Relaxed structures from a DFT study of the etch step *RuO + *Cl → RuOCl(g) (the Ru is an adatom, and takes Cl from the terrace) on Ru(0001) with 4.0 Cl per nm² on its terrace

They can include metastable forms and reference structures, such as a clean host or a free molecule. Learned potentials proposed many of the starting structures, and made any amorphous part.

A slab (Cl4ORu65), relaxed in r2SCAN+rVV10 with the first 32 atoms held:
70
Lattice="10.788 0 0 -5.394 9.3427 0 0 0 22.5" pbc="T T F"
Ru 0 1.557 6
Ru 2.697 1.557 6
Ru 5.394 1.557 6
Ru 8.091 1.557 6
Ru -1.348 3.893 6
Ru 1.349 3.893 6
Ru 4.046 3.893 6
Ru 6.743 3.893 6
Ru -2.697 6.229 6
Ru 0 6.229 6
Ru 2.697 6.229 6
Ru 5.394 6.229 6
Ru -4.045 8.564 6
Ru -1.348 8.564 6
Ru 1.349 8.564 6
Ru 4.046 8.564 6
Ru 1.349 0.779 8.126
Ru 4.045 0.779 8.126
Ru 6.743 0.779 8.126
Ru 9.44 0.779 8.126
Ru 0 3.114 8.126
Ru 2.697 3.114 8.126
Ru 5.394 3.114 8.126
Ru 8.091 3.114 8.126
Ru -1.348 5.45 8.126
Ru 1.349 5.45 8.126
Ru 4.046 5.45 8.126
Ru 6.743 5.45 8.126
Ru -2.697 7.786 8.126
Ru 0 7.786 8.126
Ru 2.697 7.786 8.126
Ru 5.394 7.786 8.126
Ru 0.002 1.552 10.248
Ru 2.705 1.552 10.24
Ru -1.359 3.892 10.245
Ru 1.349 3.895 10.234
Ru 6.748 3.895 10.244
Ru -0.015 6.243 10.25
Ru 1.348 8.561 10.231
Ru 5.388 1.562 10.251
Ru 8.081 1.569 10.259
Ru 4.04 3.899 10.273
Ru -2.699 6.237 10.253
Ru 2.706 6.229 10.254
Ru 5.389 6.215 10.254
Ru -4.039 8.574 10.251
Ru -1.35 8.562 10.265
Ru 4.034 8.559 10.269
Ru 1.328 0.807 12.326
Ru 4.025 0.805 12.295
Ru 6.737 0.784 12.318
Ru 9.466 0.8 12.301
Ru 0.002 3.136 12.292
Ru 2.64 3.064 12.33
Ru 5.492 3.061 12.345
Ru 8.061 3.115 12.294
Ru -1.334 5.434 12.292
Ru 1.333 5.442 12.29
Ru 6.759 5.449 12.316
Ru 5.396 7.748 12.293
Ru -2.711 7.78 12.308
Ru 0.014 7.814 12.304
Ru 2.686 7.773 12.321
Ru 4.031 5.507 12.354
Ru 4.039 3.816 14.124
Cl -0.053 4.727 14.244
Cl 1.353 8.564 14.242
Cl -0.032 0.815 14.349
Cl -3.937 6.96 14.251
O 4.022 3.814 15.803

A slab (Cl4ORu65), relaxed in r2SCAN+rVV10 with the first 32 atoms held:
70
Lattice="10.788 0 0 -5.394 9.3427 0 0 0 22.5" pbc="T T F"
Ru 0 1.557 6
Ru 2.697 1.557 6
Ru 5.394 1.557 6
Ru 8.091 1.557 6
Ru -1.348 3.893 6
Ru 1.349 3.893 6
Ru 4.046 3.893 6
Ru 6.743 3.893 6
Ru -2.697 6.229 6
Ru 0 6.229 6
Ru 2.697 6.229 6
Ru 5.394 6.229 6
Ru -4.045 8.564 6
Ru -1.348 8.564 6
Ru 1.349 8.564 6
Ru 4.046 8.564 6
Ru 1.349 0.779 8.126
Ru 4.045 0.779 8.126
Ru 6.743 0.779 8.126
Ru 9.44 0.779 8.126
Ru 0 3.114 8.126
Ru 2.697 3.114 8.126
Ru 5.394 3.114 8.126
Ru 8.091 3.114 8.126
Ru -1.348 5.45 8.126
Ru 1.349 5.45 8.126
Ru 4.046 5.45 8.126
Ru 6.743 5.45 8.126
Ru -2.697 7.786 8.126
Ru 0 7.786 8.126
Ru 2.697 7.786 8.126
Ru 5.394 7.786 8.126
Ru 0.007 1.56 10.244
Ru 5.392 1.565 10.231
Ru -2.691 6.23 10.232
Ru 2.691 6.234 10.242
Ru -4.048 8.571 10.248
Ru -1.357 8.558 10.243
Ru 1.355 8.567 10.246
Ru 2.687 1.581 10.277
Ru 8.081 1.562 10.253
Ru -1.347 3.9 10.251
Ru 1.366 3.89 10.273
Ru 4.037 3.888 10.273
Ru 6.731 3.901 10.251
Ru 0.008 6.222 10.259
Ru 5.393 6.225 10.262
Ru 4.038 8.558 10.256
Ru 1.334 0.751 12.307
Ru 4.059 0.756 12.276
Ru 6.701 0.785 12.309
Ru 9.413 0.795 12.28
Ru -0.026 3.117 12.302
Ru 8.079 3.093 12.297
Ru -1.347 5.463 12.294
Ru 1.344 5.47 12.294
Ru 6.756 5.452 12.34
Ru 2.704 7.744 12.297
Ru -2.706 7.752 12.283
Ru 0.035 7.803 12.29
Ru 5.377 7.81 12.326
Ru 2.571 3.048 12.41
Ru 5.517 3.062 12.35
Ru 4.042 5.626 12.362
Ru 4.234 4.014 14.043
Cl -1.387 2.447 14.248
Cl -0.003 9.314 14.249
Cl -2.619 6.16 14.255
O 2.655 3.137 14.38
Cl -4.72 8.979 14.356

A slab (Cl4ORu65), relaxed in r2SCAN+rVV10 with the first 32 atoms held:
70
Lattice="10.788 0 0 -5.394 9.3427 0 0 0 22.5" pbc="T T F"
Ru 0 1.557 6
Ru 2.697 1.557 6
Ru 5.394 1.557 6
Ru 8.091 1.557 6
Ru -1.348 3.893 6
Ru 1.349 3.893 6
Ru 4.046 3.893 6
Ru 6.743 3.893 6
Ru -2.697 6.229 6
Ru 0 6.229 6
Ru 2.697 6.229 6
Ru 5.394 6.229 6
Ru -4.045 8.564 6
Ru -1.348 8.564 6
Ru 1.349 8.564 6
Ru 4.046 8.564 6
Ru 1.349 0.779 8.126
Ru 4.045 0.779 8.126
Ru 6.743 0.779 8.126
Ru 9.44 0.779 8.126
Ru 0 3.114 8.126
Ru 2.697 3.114 8.126
Ru 5.394 3.114 8.126
Ru 8.091 3.114 8.126
Ru -1.348 5.45 8.126
Ru 1.349 5.45 8.126
Ru 4.046 5.45 8.126
Ru 6.743 5.45 8.126
Ru -2.697 7.786 8.126
Ru 0 7.786 8.126
Ru 2.697 7.786 8.126
Ru 5.394 7.786 8.126
Ru 2.698 1.551 10.249
Ru -1.354 3.894 10.227
Ru 1.348 3.895 10.249
Ru 2.693 6.221 10.243
Ru 5.387 6.227 10.236
Ru -4.052 8.571 10.249
Ru 1.347 8.554 10.248
Ru 4.04 8.562 10.249
Ru 0.013 1.556 10.259
Ru 5.375 1.57 10.26
Ru 8.085 1.572 10.256
Ru 4.048 3.895 10.275
Ru 6.732 3.886 10.252
Ru -2.685 6.236 10.253
Ru 0.002 6.232 10.263
Ru -1.342 8.567 10.25
Ru 1.348 0.805 12.295
Ru 4.04 0.753 12.337
Ru 6.764 0.798 12.291
Ru 9.437 0.759 12.289
Ru 0.001 3.121 12.317
Ru 2.592 3.051 12.34
Ru 8.086 3.138 12.314
Ru -1.331 5.417 12.296
Ru 1.377 5.451 12.294
Ru 4.025 5.528 12.344
Ru 6.728 5.466 12.289
Ru -2.719 7.798 12.296
Ru -0.017 7.792 12.31
Ru 2.704 7.79 12.315
Ru 5.404 7.763 12.303
Ru 5.456 3.087 12.358
Ru 3.967 3.914 14.12
Cl -1.356 3.905 14.246
Cl 6.689 7.007 14.247
Cl 2.755 9.339 14.233
Cl -0.829 8.804 14.348
O 3.92 3.93 15.798

A slab (Cl3Ru64), relaxed in r2SCAN+rVV10 with the first 32 atoms held:
67
Lattice="10.788 0 0 -5.394 9.3427 0 0 0 22.5" pbc="T T F"
Ru 0 1.557 6
Ru 2.697 1.557 6
Ru 5.394 1.557 6
Ru 8.091 1.557 6
Ru -1.348 3.893 6
Ru 1.349 3.893 6
Ru 4.046 3.893 6
Ru 6.743 3.893 6
Ru -2.697 6.229 6
Ru 0 6.229 6
Ru 2.697 6.229 6
Ru 5.394 6.229 6
Ru -4.045 8.564 6
Ru -1.348 8.564 6
Ru 1.349 8.564 6
Ru 4.046 8.564 6
Ru 1.349 0.779 8.126
Ru 4.045 0.779 8.126
Ru 6.743 0.779 8.126
Ru 9.44 0.779 8.126
Ru 0 3.114 8.126
Ru 2.697 3.114 8.126
Ru 5.394 3.114 8.126
Ru 8.091 3.114 8.126
Ru -1.348 5.45 8.126
Ru 1.349 5.45 8.126
Ru 4.046 5.45 8.126
Ru 6.743 5.45 8.126
Ru -2.697 7.786 8.126
Ru 0 7.786 8.126
Ru 2.697 7.786 8.126
Ru 5.394 7.786 8.126
Ru -1.35 3.891 10.231
Ru -1.349 8.569 10.228
Ru 0.011 1.56 10.267
Ru 2.699 1.558 10.258
Ru 5.381 1.568 10.264
Ru 8.085 1.568 10.252
Ru 1.349 3.889 10.262
Ru 4.046 3.896 10.259
Ru 6.733 3.889 10.257
Ru -2.703 6.235 10.259
Ru 0.005 6.231 10.255
Ru 2.695 6.222 10.257
Ru 5.389 6.231 10.253
Ru -4.053 8.564 10.257
Ru 1.344 8.558 10.252
Ru 4.049 8.556 10.252
Ru 9.439 0.746 12.296
Ru 1.34 0.789 12.292
Ru 4.035 0.779 12.325
Ru 6.762 0.789 12.293
Ru 0.007 3.12 12.325
Ru 2.699 3.126 12.298
Ru 5.377 3.142 12.3
Ru 8.088 3.139 12.311
Ru -1.344 5.422 12.296
Ru 1.38 5.449 12.29
Ru 4.048 5.436 12.304
Ru 6.695 5.46 12.289
Ru -2.709 7.798 12.32
Ru -0.022 7.782 12.304
Ru 2.699 7.787 12.314
Ru 5.415 7.765 12.295
Cl 8.089 0.004 14.238
Cl -1.363 3.893 14.245
Cl -1.334 8.547 14.244

A slab (Cl4ORu65), relaxed in r2SCAN+rVV10 with the first 32 atoms held:
70
Lattice="10.788 0 0 -5.394 9.3427 0 0 0 22.5" pbc="T T F"
Ru 0 1.557 6
Ru 2.697 1.557 6
Ru 5.394 1.557 6
Ru 8.091 1.557 6
Ru -1.348 3.893 6
Ru 1.349 3.893 6
Ru 4.046 3.893 6
Ru 6.743 3.893 6
Ru -2.697 6.229 6
Ru 0 6.229 6
Ru 2.697 6.229 6
Ru 5.394 6.229 6
Ru -4.045 8.564 6
Ru -1.348 8.564 6
Ru 1.349 8.564 6
Ru 4.046 8.564 6
Ru 1.349 0.779 8.126
Ru 4.045 0.779 8.126
Ru 6.743 0.779 8.126
Ru 9.44 0.779 8.126
Ru 0 3.114 8.126
Ru 2.697 3.114 8.126
Ru 5.394 3.114 8.126
Ru 8.091 3.114 8.126
Ru -1.348 5.45 8.126
Ru 1.349 5.45 8.126
Ru 4.046 5.45 8.126
Ru 6.743 5.45 8.126
Ru -2.697 7.786 8.126
Ru 0 7.786 8.126
Ru 2.697 7.786 8.126
Ru 5.394 7.786 8.126
Ru 5.394 1.565 10.247
Ru -2.69 6.217 10.243
Ru -0.012 6.223 10.232
Ru 5.4 6.231 10.231
Ru -4.04 8.569 10.233
Ru -1.356 8.561 10.25
Ru 0.006 1.557 10.252
Ru 2.69 1.563 10.273
Ru 8.09 1.556 10.251
Ru -1.349 3.901 10.257
Ru 1.357 3.901 10.269
Ru 4.044 3.891 10.266
Ru 6.732 3.895 10.257
Ru 2.687 6.236 10.255
Ru 1.364 8.557 10.256
Ru 4.03 8.554 10.27
Ru 1.357 0.742 12.298
Ru 4.073 0.776 12.283
Ru 6.716 0.768 12.302
Ru 9.419 0.797 12.288
Ru -0.035 3.122 12.312
Ru 5.418 3.142 12.298
Ru 8.093 3.129 12.311
Ru 1.2 5.395 12.348
Ru 4.195 5.381 12.333
Ru 6.716 5.421 12.283
Ru -1.322 5.463 12.292
Ru -2.721 7.757 12.304
Ru -0.02 7.799 12.295
Ru 5.429 7.798 12.289
Ru 2.708 3.116 12.361
Ru 2.711 7.836 12.406
Ru 2.697 5.744 14.122
Cl 5.377 0.005 14.232
Cl 9.443 2.314 14.242
O 2.738 7.576 14.334
Cl -4.031 8.579 14.252
Cl 2.734 3.478 14.815

A slab (Cl4ORu65), relaxed in r2SCAN+rVV10 with the first 32 atoms held:
70
Lattice="10.788 0 0 -5.394 9.3427 0 0 0 22.5" pbc="T T F"
Ru 0 1.557 6
Ru 2.697 1.557 6
Ru 5.394 1.557 6
Ru 8.091 1.557 6
Ru -1.348 3.893 6
Ru 1.349 3.893 6
Ru 4.046 3.893 6
Ru 6.743 3.893 6
Ru -2.697 6.229 6
Ru 0 6.229 6
Ru 2.697 6.229 6
Ru 5.394 6.229 6
Ru -4.045 8.564 6
Ru -1.348 8.564 6
Ru 1.349 8.564 6
Ru 4.046 8.564 6
Ru 1.349 0.779 8.126
Ru 4.045 0.779 8.126
Ru 6.743 0.779 8.126
Ru 9.44 0.779 8.126
Ru 0 3.114 8.126
Ru 2.697 3.114 8.126
Ru 5.394 3.114 8.126
Ru 8.091 3.114 8.126
Ru -1.348 5.45 8.126
Ru 1.349 5.45 8.126
Ru 4.046 5.45 8.126
Ru 6.743 5.45 8.126
Ru -2.697 7.786 8.126
Ru 0 7.786 8.126
Ru 2.697 7.786 8.126
Ru 5.394 7.786 8.126
Ru 8.09 1.553 10.247
Ru -2.697 6.222 10.222
Ru -0.007 6.222 10.24
Ru 5.404 6.23 10.234
Ru -1.365 8.568 10.249
Ru 0.006 1.547 10.256
Ru 2.685 1.557 10.264
Ru 5.389 1.562 10.25
Ru -1.344 3.9 10.255
Ru 1.358 3.897 10.268
Ru 4.045 3.884 10.263
Ru 6.724 3.892 10.262
Ru 2.69 6.235 10.262
Ru -4.042 8.575 10.259
Ru 1.369 8.558 10.255
Ru 4.032 8.554 10.267
Ru 1.352 0.746 12.29
Ru 4.047 0.763 12.3
Ru 6.715 0.766 12.302
Ru 9.448 0.78 12.306
Ru -0.026 3.101 12.312
Ru 5.407 3.123 12.301
Ru 8.09 3.089 12.29
Ru 1.202 5.379 12.344
Ru 4.193 5.372 12.332
Ru 6.711 5.442 12.326
Ru -1.327 5.458 12.316
Ru -2.721 7.76 12.304
Ru -0.005 7.81 12.273
Ru 5.406 7.813 12.277
Ru 2.702 3.101 12.366
Ru 2.717 7.841 12.403
Ru 2.701 5.749 14.111
Cl 9.433 2.323 14.242
Cl -2.685 6.212 14.236
Cl -0.008 9.334 14.231
O 2.767 7.581 14.33
Cl 2.742 3.485 14.822

A slab (Cl4ORu65), relaxed in r2SCAN+rVV10 with the first 32 atoms held:
70
Lattice="10.788 0 0 -5.394 9.3427 0 0 0 22.5" pbc="T T F"
Ru 0 1.557 6
Ru 2.697 1.557 6
Ru 5.394 1.557 6
Ru 8.091 1.557 6
Ru -1.348 3.893 6
Ru 1.349 3.893 6
Ru 4.046 3.893 6
Ru 6.743 3.893 6
Ru -2.697 6.229 6
Ru 0 6.229 6
Ru 2.697 6.229 6
Ru 5.394 6.229 6
Ru -4.045 8.564 6
Ru -1.348 8.564 6
Ru 1.349 8.564 6
Ru 4.046 8.564 6
Ru 1.349 0.779 8.126
Ru 4.045 0.779 8.126
Ru 6.743 0.779 8.126
Ru 9.44 0.779 8.126
Ru 0 3.114 8.126
Ru 2.697 3.114 8.126
Ru 5.394 3.114 8.126
Ru 8.091 3.114 8.126
Ru -1.348 5.45 8.126
Ru 1.349 5.45 8.126
Ru 4.046 5.45 8.126
Ru 6.743 5.45 8.126
Ru -2.697 7.786 8.126
Ru 0 7.786 8.126
Ru 2.697 7.786 8.126
Ru 5.394 7.786 8.126
Ru 8.086 1.549 10.246
Ru 5.395 1.554 10.231
Ru -2.705 6.222 10.242
Ru -0.007 6.225 10.221
Ru 5.408 6.232 10.234
Ru -1.364 8.577 10.246
Ru 2.687 1.549 10.266
Ru 0.009 1.552 10.256
Ru -1.345 3.891 10.253
Ru 1.351 3.893 10.26
Ru 4.046 3.892 10.268
Ru 6.733 3.904 10.261
Ru 2.69 6.234 10.261
Ru 4.037 8.549 10.268
Ru -4.05 8.569 10.26
Ru 1.372 8.561 10.27
Ru 1.351 0.746 12.293
Ru 4.048 0.794 12.302
Ru 6.727 0.779 12.297
Ru 9.445 0.784 12.302
Ru -0.026 3.11 12.311
Ru 5.406 3.106 12.328
Ru 8.107 3.12 12.288
Ru 1.23 5.387 12.321
Ru 4.197 5.384 12.344
Ru -1.325 5.474 12.299
Ru 6.692 5.456 12.297
Ru -2.705 7.765 12.309
Ru -0.03 7.775 12.264
Ru 5.42 7.792 12.291
Ru 2.678 3.106 12.357
Ru 2.702 7.853 12.411
Ru 2.682 5.761 14.115
Cl 5.432 1.511 14.24
Cl 9.434 2.335 14.241
Cl -1.347 7.003 14.245
O 2.69 7.594 14.341
Cl 2.612 3.511 14.824
